Relaxed surfaces of Zr2I7Rb3 (P-1)

Miller indices refer to the conventional cell with roughly a = 6.9 Å, b = 7.5 Å, c = 18.2 Å, alpha = 95.9°, beta = 85.9°, gamma = 90.0°. A slab's termination, or an adsorbate's site, needn't be the most stable one. Unless it was free, the lattice is the bulk crystal's, which may come from another functional.

A (001) slab (14 I, 6 Rb and 4 Zr atoms), relaxed in r2SCAN+rVV10 with the first 4 atoms held:
24
Lattice="7.0388 0 0 -0.0001 7.4119 0 0 0 30.9071" pbc="T T F"
Rb 7.009 2.776 15.622
Rb 3.514 6.484 15.638
I 3.5 2.778 15.664
I 7.026 6.482 15.672
I 0.568 2.78 7.935
I 0.568 6.486 7.932
I 4.106 0.927 8.512
I 4.105 4.633 8.512
Zr 6.888 0.925 10.097
Zr 6.887 4.635 10.097
Zr 2.445 2.78 10.169
Zr 2.441 6.486 10.169
I 5.241 2.78 11.767
I 5.214 6.486 11.758
I 1.726 0.934 12.33
I 1.726 4.626 12.329
Rb 3.501 2.778 19.309
I 7.02 2.777 19.266
I 3.506 6.484 19.276
Rb 7.025 6.483 19.312
Rb 7.022 2.777 22.904
Rb 3.504 6.484 22.913
I 3.502 2.778 22.967
I 7.024 6.483 22.971

A (101) slab (28 I, 12 Rb and 8 Zr atoms), relaxed in r2SCAN+rVV10:
48
Lattice="7.4119 0 0 -1.8548 19.209 0 0 0 28.1773" pbc="T T F"
I 4.621 4.639 7.782
Rb 0.915 4.61 7.879
I -0.928 19.197 8.14
I 4.636 0.309 8.522
I 0.904 8.099 8.867
Rb 4.611 8.064 8.91
I -0.921 15.34 9.478
I 2.776 15.351 9.479
Zr 0.938 17.594 9.713
Zr 4.621 17.589 9.713
I 4.596 11.53 10.014
Rb 0.889 11.497 10.1
I 0.928 3.438 11.25
Rb 4.633 3.418 11.169
Zr -0.924 16.766 12.093
Zr 2.776 16.767 12.117
I 0.932 19.064 12.163
I 4.626 19.06 12.16
Rb 0.918 6.884 12.326
I 4.624 6.883 12.343
I 0.925 14.598 12.99
I 4.632 14.611 13.016
Rb 4.612 10.339 13.424
I 0.906 10.303 13.452
I 4.651 2.447 14.725
Rb 0.944 2.411 14.753
I -0.93 17.348 15.161
I 2.777 17.36 15.188
I 0.933 5.867 15.834
Rb 4.639 5.866 15.851
I -0.924 12.898 16.017
I 2.769 12.895 16.014
Zr 0.926 15.192 16.06
Zr 4.626 15.192 16.084
I 4.629 9.312 16.928
Rb 0.923 9.332 17.008
Rb 4.667 1.253 18.077
I 0.961 1.22 18.164
Zr -0.92 14.37 18.464
Zr 2.764 14.365 18.465
I 0.926 16.607 18.698
I 4.622 16.618 18.7
Rb 0.946 4.686 19.267
I 4.652 4.651 19.31
I 0.92 12.441 19.655
I 4.63 12.761 20.038
Rb 4.641 8.14 20.299
I 0.936 8.111 20.396

A (10-1) slab (28 I, 12 Rb and 8 Zr atoms), relaxed in r2SCAN+rVV10:
48
Lattice="7.4119 0 0 -1.8551 20.0432 0 0 0 29.0772" pbc="T T F"
I 4.634 2.395 8.063
I 0.924 2.778 8.084
I 4.625 15.466 8.125
Rb 0.919 15.382 8.159
I 0.919 12.072 9.529
Rb 4.625 12.147 9.567
Zr 2.766 2.376 10.295
Zr 6.496 2.381 10.304
I 2.781 5.16 10.961
I 6.482 5.163 10.965
Rb 0.919 8.833 11.11
I 4.625 8.874 11.059
I 0.914 16.938 11.376
Rb 4.619 16.879 11.418
I 0.93 0.637 11.723
I 4.625 0.641 11.737
Zr 0.926 3.5 12.57
Zr 4.631 3.501 12.563
Rb 0.915 13.608 12.849
I 4.621 13.58 12.906
I 0.929 6.047 14.34
I 4.63 6.064 14.348
Rb 4.615 10.246 14.368
I 0.909 10.324 14.357
I 2.781 2.577 14.729
I 6.482 2.594 14.737
Rb 0.941 18.438 14.71
I 4.648 18.361 14.72
I 0.935 15.104 16.172
Rb 4.641 15.076 16.228
Zr 2.78 5.14 16.514
Zr 6.486 5.141 16.507
I 2.787 8 17.34
I 6.481 8.004 17.355
I 4.643 11.747 17.701
Rb 0.937 11.806 17.659
I 0.932 19.81 18.019
Rb 4.637 19.851 17.968
I 0.93 3.478 18.112
I 4.63 3.481 18.116
Zr 0.915 6.26 18.773
Zr 4.645 6.265 18.782
Rb 0.931 16.537 19.51
I 4.637 16.612 19.548
Rb 4.637 13.302 20.918
I 6.488 5.863 20.993
I 2.777 6.246 21.014
I 0.931 13.219 20.953

A (100) slab (28 I, 12 Rb and 8 Zr atoms), relaxed in r2SCAN+rVV10:
48
Lattice="7.4119 0 0 -1.8549 18.3252 0 0 0 29.0657" pbc="T T F"
I 0.923 1.414 7.808
I 4.634 1.919 8.059
Rb 4.65 13.002 8.947
I 0.944 13.134 8.87
I 4.641 9.429 9.064
Rb 0.936 9.487 9.105
I 0.931 5.881 9.338
Rb 4.637 5.805 9.381
Zr 2.785 0.544 9.865
Zr 6.48 0.546 9.876
I -0.922 16.69 10.499
I 2.774 16.709 10.476
I 2.783 2.823 11.59
I 6.482 2.825 11.596
Zr 0.927 0.664 12.386
Zr 4.632 0.677 12.409
Rb 0.915 13.429 12.476
I 4.62 13.396 12.499
I 0.924 9.793 12.715
Rb 4.63 9.776 12.707
Rb 0.93 6.174 12.941
I 4.635 6.197 12.993
I 0.926 17.306 14.023
I 4.629 17.333 14.045
I 0.927 2.332 15.021
I 4.631 2.36 15.043
I 0.922 13.469 16.073
Rb 4.627 13.491 16.125
Rb 0.927 9.889 16.359
I 4.633 9.873 16.351
Rb 4.642 6.236 16.59
I 0.937 6.27 16.566
Zr 2.78 0.664 16.657
Zr 6.484 0.676 16.68
I -0.925 16.841 17.469
I 2.773 16.842 17.476
I 2.782 2.957 18.59
I 6.479 2.975 18.567
Zr 0.931 0.794 19.189
Zr 4.627 0.797 19.201
I 4.626 13.784 19.727
Rb 0.92 13.861 19.685
I 0.915 10.236 20.001
Rb 4.621 10.178 19.961
Rb 0.907 6.663 20.119
I 4.613 6.531 20.196
I 0.922 17.746 21.007
I 4.633 18.252 21.257

A (10-2) slab (42 I, 18 Rb and 12 Zr atoms), relaxed in r2SCAN+rVV10 with the first 50 atoms held:
72
Lattice="7.4119 0 0 -1.8552 23.8063 0 0 0 36.4307" pbc="T T F"
I 0.926 17.543 12.625
Rb 4.632 17.531 12.623
I 0.924 22.576 13.011
Rb 4.629 22.588 12.983
I 0.927 8.356 13.357
I 4.632 8.38 13.37
I 2.78 5.138 14.584
I 6.485 5.163 14.597
I 4.633 14.749 14.943
Rb 0.927 14.737 14.971
Rb 0.924 19.794 15.331
I 4.63 19.782 15.329
I 6.486 1.013 15.715
Rb 2.78 1.063 15.695
Zr 2.778 8.151 15.704
Zr 6.486 8.155 15.707
I 2.786 11.066 15.719
I 6.478 11.068 15.719
I 0.933 6.956 17.642
I 4.625 6.959 17.643
I 0.925 17.012 17.647
Zr 0.925 9.87 17.654
Zr 4.633 9.874 17.657
Rb 4.631 16.962 17.666
I 0.926 22.049 18.032
Rb 4.632 22.037 18.031
I 2.779 3.276 18.418
Rb 6.484 3.288 18.391
I 0.927 12.862 18.765
I 4.632 12.887 18.777
I 2.78 9.644 19.991
I 6.485 9.669 20.004
Rb 0.927 19.243 20.378
I 4.633 19.255 20.35
Rb 2.779 0.494 20.738
I 6.485 0.482 20.737
I 6.486 5.519 21.122
Rb 2.78 5.569 21.103
Zr -0.926 12.661 21.115
Zr 2.778 12.657 21.112
I -0.934 15.575 21.126
I 2.786 15.572 21.126
I 0.933 11.463 23.05
I 4.625 11.465 23.05
Zr 0.925 14.376 23.061
Zr 4.633 14.38 23.064
I 0.925 21.518 23.054
Rb 4.631 21.468 23.073
I 2.781 2.749 23.439
Rb 6.487 2.737 23.438
I 4.634 3.529 8.143
I 0.924 3.403 8.165
I 4.628 20.279 10.239
I 2.779 6.67 10.313
I 6.485 6.674 10.313
Rb 0.922 20.248 10.302
Zr 2.782 3.805 10.363
Zr 6.482 3.812 10.37
I 0.932 2.477 12.186
I 4.627 2.482 12.185
Zr 0.925 5.458 12.275
Zr 4.633 5.467 12.278
Rb 6.483 7.857 23.809
I 2.777 7.852 23.877
I 2.777 15.268 25.136
I -0.926 14.469 25.308
Rb 2.779 0.031 25.838
I 4.63 23.772 25.845
Rb 2.777 5.103 26.199
I 6.483 5.172 26.187
Rb 6.478 2.403 28.453
I 2.772 2.378 28.561

A (010) slab (28 I, 12 Rb and 8 Zr atoms), relaxed in r2SCAN+rVV10:
48
Lattice="7.0388 0 0 -1.163 18.3821 0 0 0 29.2336" pbc="T T F"
I 6.55 1.982 7.652
I 2.715 17.158 7.963
Zr 1.414 0.208 8.701
I 4.746 13.051 8.83
Rb 1.244 13.152 8.905
I 1.227 9.503 9.109
Rb 4.746 9.48 9.172
I 4.761 5.886 9.442
Rb 1.237 5.897 9.501
I 3.047 2.217 9.822
Zr 5.711 0.417 10.046
I -0.784 16.455 10.209
I 6.492 2.744 11.585
Zr 1.295 0.464 11.766
I 2.847 17.216 11.907
I 1.142 13.393 12.513
Rb 4.656 13.4 12.472
Rb 1.175 9.78 12.774
I 4.695 9.759 12.808
Rb 4.704 6.111 13.093
I 1.193 6.167 13.117
Zr 5.723 0.735 13.542
I 2.96 2.25 13.577
I -0.616 16.929 13.887
I 6.492 2.949 15.346
Zr 1.315 0.761 15.691
I 2.916 17.628 15.657
I 4.682 13.711 16.117
Rb 1.171 13.767 16.141
I 1.181 10.119 16.425
Rb 4.7 10.098 16.459
I 4.733 6.485 16.721
Rb 1.22 6.478 16.762
I 3.028 2.662 17.326
Zr 5.744 1.031 17.467
I -0.617 17.134 17.649
I 6.66 3.423 19.024
Zr 1.327 1.079 19.188
I 2.828 17.661 19.412
Rb 4.639 13.981 19.733
I 1.114 13.992 19.791
Rb 1.129 10.397 20.061
I 4.648 10.375 20.124
Rb 4.631 6.726 20.329
I 1.129 6.827 20.403
Zr 5.624 1.288 20.532
I 3.161 2.72 21.271
I -0.674 17.896 21.581

A (01-1) slab (28 I, 12 Rb and 8 Zr atoms), relaxed in r2SCAN+rVV10:
48
Lattice="7.0388 0 0 -1.1629 19.1139 0 0 0 29.2614" pbc="T T F"
I 2.766 16.527 7.713
I 4.579 4.247 8.42
Rb 1.066 4.324 8.521
I 6.592 0.459 8.569
Zr 0.29 17.543 8.929
I 1.123 7.859 9.335
Rb 4.642 7.776 9.366
I -0.778 15.003 9.506
Zr 4.56 17.252 10.24
I 4.69 11.276 10.33
Rb 1.176 11.343 10.393
I 1.923 19.008 10.705
I 2.834 15.103 11.405
Rb 4.662 3.379 11.918
Zr 0.131 16.656 11.871
I 1.143 3.403 11.975
I 5.332 18.838 12.552
Rb 1.152 6.901 12.884
I 4.672 6.882 12.895
I -0.61 14.094 13.153
Zr 4.562 16.259 13.628
Rb 4.669 10.418 13.844
I 1.161 10.388 13.879
I 1.774 17.661 14.213
I 2.939 14.102 15.049
Rb 1.206 2.231 15.418
I 4.715 2.261 15.382
Zr 0.151 15.504 15.633
I 5.323 17.669 16.109
Rb 4.723 5.748 16.377
I 1.204 5.767 16.367
I -0.619 12.925 16.709
I 4.733 9.247 17.287
Rb 1.214 9.27 17.343
Zr 4.582 15.107 17.391
I 1.878 16.66 17.857
I 2.789 12.756 18.557
Rb 4.699 1.307 18.869
I 1.186 1.373 18.932
Zr 0.153 14.512 19.021
I 5.491 16.76 19.755
I 4.752 4.79 19.927
Rb 1.233 4.874 19.895
Zr 4.423 14.221 20.333
Rb 4.81 8.326 20.74
I -0.716 12.191 20.692
I 1.296 8.402 20.842
I 1.946 15.236 21.548

A (01-3) slab (42 I, 18 Rb and 12 Zr atoms), relaxed in r2SCAN+rVV10 with the first 45 atoms held:
72
Lattice="7.0388 0 0 -1.1626 27.3831 0 0 0 34.4892" pbc="T T F"
I -0.585 15.579 12.9
Zr 0.139 18.393 13.274
I 1.785 20.889 13.28
I 0.013 26.246 13.703
Rb 3.525 26.225 13.676
I 1.182 4.033 13.916
Rb 4.702 4.037 13.918
I 1.174 9.216 14.144
Rb 4.683 9.246 14.175
I 2.902 14.576 14.569
Zr 4.579 17.063 14.566
I 5.3 19.889 14.929
I 6.451 12.811 15.386
Zr 0.134 15.637 15.749
I 1.811 18.124 15.746
Rb 0.03 23.455 16.14
I 3.539 23.484 16.171
Rb 1.174 1.281 16.397
I 4.693 1.284 16.399
Rb 1.188 6.475 16.639
I 4.7 6.454 16.612
I 2.928 11.811 17.035
Zr 4.574 14.307 17.041
I 5.299 17.121 17.415
I 6.453 10.062 17.85
Zr 0.139 12.877 18.224
I 1.785 15.372 18.23
Rb 3.525 20.708 18.626
I 0.013 20.73 18.653
I 0.02 25.9 18.866
Rb 3.539 25.903 18.868
I 1.174 3.699 19.094
Rb 4.683 3.729 19.125
I 2.902 9.06 19.519
Zr 4.579 11.546 19.516
I 5.3 14.372 19.879
I 6.451 7.295 20.336
Zr 0.133 10.121 20.699
I 1.811 12.608 20.696
Rb 0.029 17.938 21.09
I 3.539 17.968 21.121
Rb 0.011 23.147 21.347
I 3.531 23.15 21.349
I 4.7 0.937 21.562
Rb 1.188 0.959 21.589
I -0.662 21.701 8.023
I 1.193 4.271 8.83
Rb 4.712 4.284 8.95
I 2.793 19.986 9.468
Zr 4.459 22.192 9.994
I -0.603 18.365 10.413
I 1.986 23.74 10.508
Zr 0.119 21.155 10.829
I 4.724 1.495 11.216
Rb 1.205 1.557 11.247
Rb 1.18 6.739 11.494
I 4.7 6.823 11.499
I 2.906 17.33 12.089
Zr 4.539 19.842 12.107
I 5.431 22.699 12.578
Zr 4.607 8.826 22.007
I 2.786 6.291 22.438
I 5.304 11.625 22.378
Zr 0.266 7.821 22.93
I 1.913 10.05 23.346
I 0.018 20.358 23.765
Rb 3.538 20.442 23.77
Rb 3.536 25.611 24.013
I 0.016 25.663 24.039
I 5.369 8.406 24.854
Rb 0.018 22.887 26.321
I 3.537 22.903 26.438

A (01-3) slab (70 I, 30 Rb and 20 Zr atoms), relaxed in r2SCAN+rVV10 with the first 45 atoms held:
120
Lattice="7.0388 0 0 -1.1626 27.3831 0 0 0 44.3895" pbc="T T F"
I 6.453 10.062 17.85
Zr 0.139 12.877 18.224
I 1.785 15.372 18.23
Rb 3.525 20.708 18.626
I 0.013 20.73 18.653
I 0.02 25.9 18.866
Rb 3.539 25.903 18.868
I 1.174 3.699 19.094
Rb 4.683 3.729 19.125
I 2.902 9.06 19.519
Zr 4.579 11.546 19.516
I 5.3 14.372 19.879
I 6.451 7.295 20.336
Zr 0.133 10.121 20.699
I 1.811 12.608 20.696
Rb 0.029 17.938 21.09
I 3.539 17.968 21.121
Rb 0.011 23.147 21.347
I 3.531 23.15 21.349
I 4.7 0.937 21.562
Rb 1.188 0.959 21.589
I 2.928 6.295 21.985
Zr 4.574 8.79 21.991
I 5.298 11.605 22.365
I 6.453 4.546 22.8
Zr 0.138 7.36 23.175
I 1.785 9.856 23.18
I 0.013 15.213 23.603
Rb 3.524 15.192 23.576
I 0.019 20.383 23.816
Rb 3.539 20.387 23.818
I 0.011 25.566 24.044
Rb 3.521 25.596 24.075
I 2.902 3.543 24.469
Zr 4.579 6.03 24.466
I 5.3 8.856 24.829
I 6.451 1.778 25.286
Zr 0.133 4.604 25.65
I 1.81 7.091 25.647
Rb 0.029 12.422 26.041
I 3.538 12.451 26.071
Rb 0.011 17.631 26.298
I 3.53 17.634 26.299
Rb 0.025 22.825 26.539
I 3.537 22.804 26.513
I -0.642 21.805 8.02
I 1.183 4.18 8.893
Rb 4.703 4.184 9.005
I 2.815 20.07 9.44
Zr 4.477 22.275 9.994
I -0.596 18.441 10.356
I 2.011 23.829 10.486
Zr 0.148 21.22 10.819
I 4.714 1.36 11.237
Rb 1.195 1.485 11.321
Rb 1.173 6.659 11.548
I 4.693 6.721 11.563
I 2.923 17.404 12.066
Zr 4.563 19.92 12.074
I 5.468 22.758 12.577
I -0.573 15.65 12.876
Zr 0.155 18.491 13.194
I 1.85 21.02 13.256
Rb 3.486 26.09 13.71
I -0.017 26.201 13.792
Rb 4.702 3.903 13.933
I 1.183 3.969 13.994
I 1.164 9.132 14.192
Rb 4.673 9.11 14.297
I 2.924 14.612 14.558
Zr 4.589 17.101 14.558
I 5.324 19.915 14.912
I 6.46 12.835 15.365
Zr 0.136 15.662 15.732
I 1.81 18.164 15.699
Rb 0.058 23.44 16.202
I 3.567 23.449 16.237
I 4.679 1.228 16.418
Rb 1.16 1.253 16.445
I 4.702 6.365 16.63
Rb 1.19 6.457 16.678
I 2.931 11.821 17.029
Zr 4.586 14.313 17.04
I 5.301 17.134 17.401
I 2.937 0.749 26.994
Zr 4.584 3.262 26.953
I 5.301 6.075 27.323
I 5.282 26.397 27.787
Zr 0.135 1.826 28.124
I 1.788 4.316 28.133
Rb 3.528 9.68 28.467
I 0.016 9.755 28.512
I 0.019 14.895 28.729
Rb 3.538 14.943 28.758
I -0.061 20.089 28.945
Rb 3.446 20.114 28.996
Zr 4.573 0.438 29.508
I 1.689 25.296 29.474
I 5.299 3.284 29.808
I 5.129 23.537 30.175
I 1.803 1.54 30.62
Zr -1 26.408 30.636
Rb 0.044 7.013 30.851
I 3.553 7.002 30.961
I 3.534 12.176 31.144
Rb 0.014 12.191 31.2
Rb 0.007 17.393 31.384
I 3.526 17.455 31.469
Zr 3.42 25.123 31.906
I 5.329 0.52 32.342
I 1.603 22.54 32.298
Zr -0.89 24.077 32.734
I 0.757 26.298 33.277
I 0.025 9.392 33.587
Rb 3.545 9.484 33.594
Rb 3.53 14.658 33.821
I 0.011 14.72 33.854
I 4.237 24.58 34.706
Rb 0.018 11.938 36.135
I 3.538 11.961 36.246

A (01-2) slab (28 I, 12 Rb and 8 Zr atoms), relaxed in r2SCAN+rVV10 with the first 21 atoms held:
48
Lattice="7.0388 0 0 -1.1628 22.4199 0 0 0 30.6131" pbc="T T F"
I 2.902 16.272 12.809
I 1.811 19.993 13.175
I 1.174 10.95 13.579
Rb 4.683 10.986 13.602
Zr 0.134 17.568 13.726
I -0.587 14.731 13.996
I 1.182 5.845 14.501
Rb 4.702 5.849 14.501
I 5.299 19.383 15.023
Zr 4.574 16.555 15.28
Rb 4.687 0.729 15.413
I 1.175 0.756 15.434
I 2.928 14.12 15.825
I 1.785 17.857 16.205
Rb 1.188 8.828 16.617
I 4.7 8.802 16.596
Zr 0.139 15.422 16.75
I -0.586 12.594 17.007
Rb 1.174 3.709 17.528
I 4.693 3.712 17.529
I 5.3 17.246 18.034
I -0.725 19.605 7.906
I 1.196 4.914 9.463
Rb 4.715 4.99 9.588
I 2.757 18.239 9.642
Zr 4.397 20.526 9.719
I 1.909 22.126 9.829
Zr 0.109 19.694 10.744
I -0.624 16.889 10.953
Rb 1.175 7.932 11.54
I 4.695 8.027 11.518
I 5.445 21.626 12.079
Zr 4.537 18.73 12.258
Rb 1.265 2.824 12.406
I 4.775 2.861 12.474
Zr 4.611 14.445 18.298
Rb 0.042 21.037 18.335
I 3.55 21.064 18.421
I 2.764 12.05 19.262
Zr 0.289 13.689 19.414
I 1.93 15.959 19.358
Rb 4.681 6.718 19.584
I 1.161 6.781 19.602
I 1.185 1.527 20.486
Rb 4.704 1.614 20.495
I 5.375 14.649 21.162
Rb 1.176 4.563 22.428
I 4.696 4.613 22.541

A (1-21) slab (56 I, 24 Rb and 16 Zr atoms), relaxed in r2SCAN+rVV10 with the first 48 atoms held:
96
Lattice="15.9095 0 0 -6.0633 18.3211 0 0 0 31.0605" pbc="T T F"
I -1.642 15.804 12.683
I 6.317 15.803 12.669
I 2.364 16.373 12.725
I 10.297 16.363 12.711
Rb 3.878 5.156 12.849
I 11.847 5.206 12.86
I 3.886 8.811 13.074
Rb 11.849 8.82 13.078
I -4.062 12.436 13.295
Rb 3.881 12.463 13.29
Zr 0.022 17.978 13.682
Zr 7.972 17.977 13.681
Zr -3.145 17.879 14.105
Zr 4.815 17.88 14.106
Rb -0.94 5.074 14.497
I 7.002 5.101 14.492
I -0.946 8.725 14.714
Rb 7.001 8.717 14.709
I 7.002 12.33 14.927
Rb -0.938 12.38 14.938
I 0.576 1.164 15.062
I 8.553 1.174 15.076
I 4.583 1.733 15.105
I 12.533 1.733 15.118
I -3.364 15.607 15.943
I 4.586 15.608 15.956
I 0.615 16.167 15.985
I 8.593 16.177 15.998
I 2.166 5.01 16.134
Rb 10.106 4.96 16.123
I 10.115 8.615 16.347
Rb 2.167 8.623 16.351
I 2.167 12.239 16.569
Rb 10.109 12.266 16.564
Zr -1.709 17.781 16.954
Zr 6.251 17.782 16.955
Zr -4.866 17.684 17.379
Zr 3.083 17.683 17.379
Rb 5.288 4.878 17.77
I 13.23 4.905 17.765
Rb -2.68 8.521 17.982
I 5.282 8.529 17.987
I -2.679 12.134 18.2
Rb 5.291 12.184 18.211
I 6.804 0.967 18.336
I 14.781 0.977 18.349
I 2.851 1.537 18.391
I 10.811 1.536 18.378
Rb 2.315 6.049 8.209
I 2.243 9.57 8.209
Rb 2.388 13.21 8.741
I 0.098 16.466 9.101
I 8.071 16.474 9.134
I 4.08 17.093 9.177
I -3.853 17.221 9.163
I 5.5 5.487 9.564
Rb 5.468 9.154 9.827
I 5.572 12.735 10.075
Zr 1.678 18.176 10.717
Zr 9.629 18.21 10.731
Zr -1.44 18.083 10.966
Zr 6.518 18.09 10.965
I 0.636 5.467 11.205
Rb 8.655 5.39 11.328
I 8.672 8.984 11.431
Rb 0.69 9.075 11.463
I 10.215 1.514 11.707
I 0.677 12.636 11.742
Rb 8.7 12.606 11.723
I 2.313 1.544 11.766
I 6.225 2.01 11.781
I 14.165 2.035 11.765
Rb 0.469 4.734 19.338
I 8.492 4.704 19.319
I -4.996 15.305 19.296
I 2.944 15.331 19.279
I 6.855 15.797 19.295
I -1.047 15.826 19.353
Rb 8.479 8.265 19.597
I 0.497 8.356 19.629
Rb 0.514 11.95 19.733
I 8.533 11.873 19.855
Zr -3.413 17.571 20.095
Zr 4.545 17.578 20.094
Zr 1.427 17.485 20.343
Zr 9.386 17.451 20.329
I 3.596 4.606 20.986
Rb 3.7 8.186 21.233
I 3.669 11.853 21.496
I 13.021 0.119 21.897
I 5.089 0.248 21.884
I 1.098 0.866 21.927
I 9.071 0.874 21.96
Rb 6.781 4.131 22.319
I 6.925 7.77 22.852
Rb 6.853 11.291 22.852
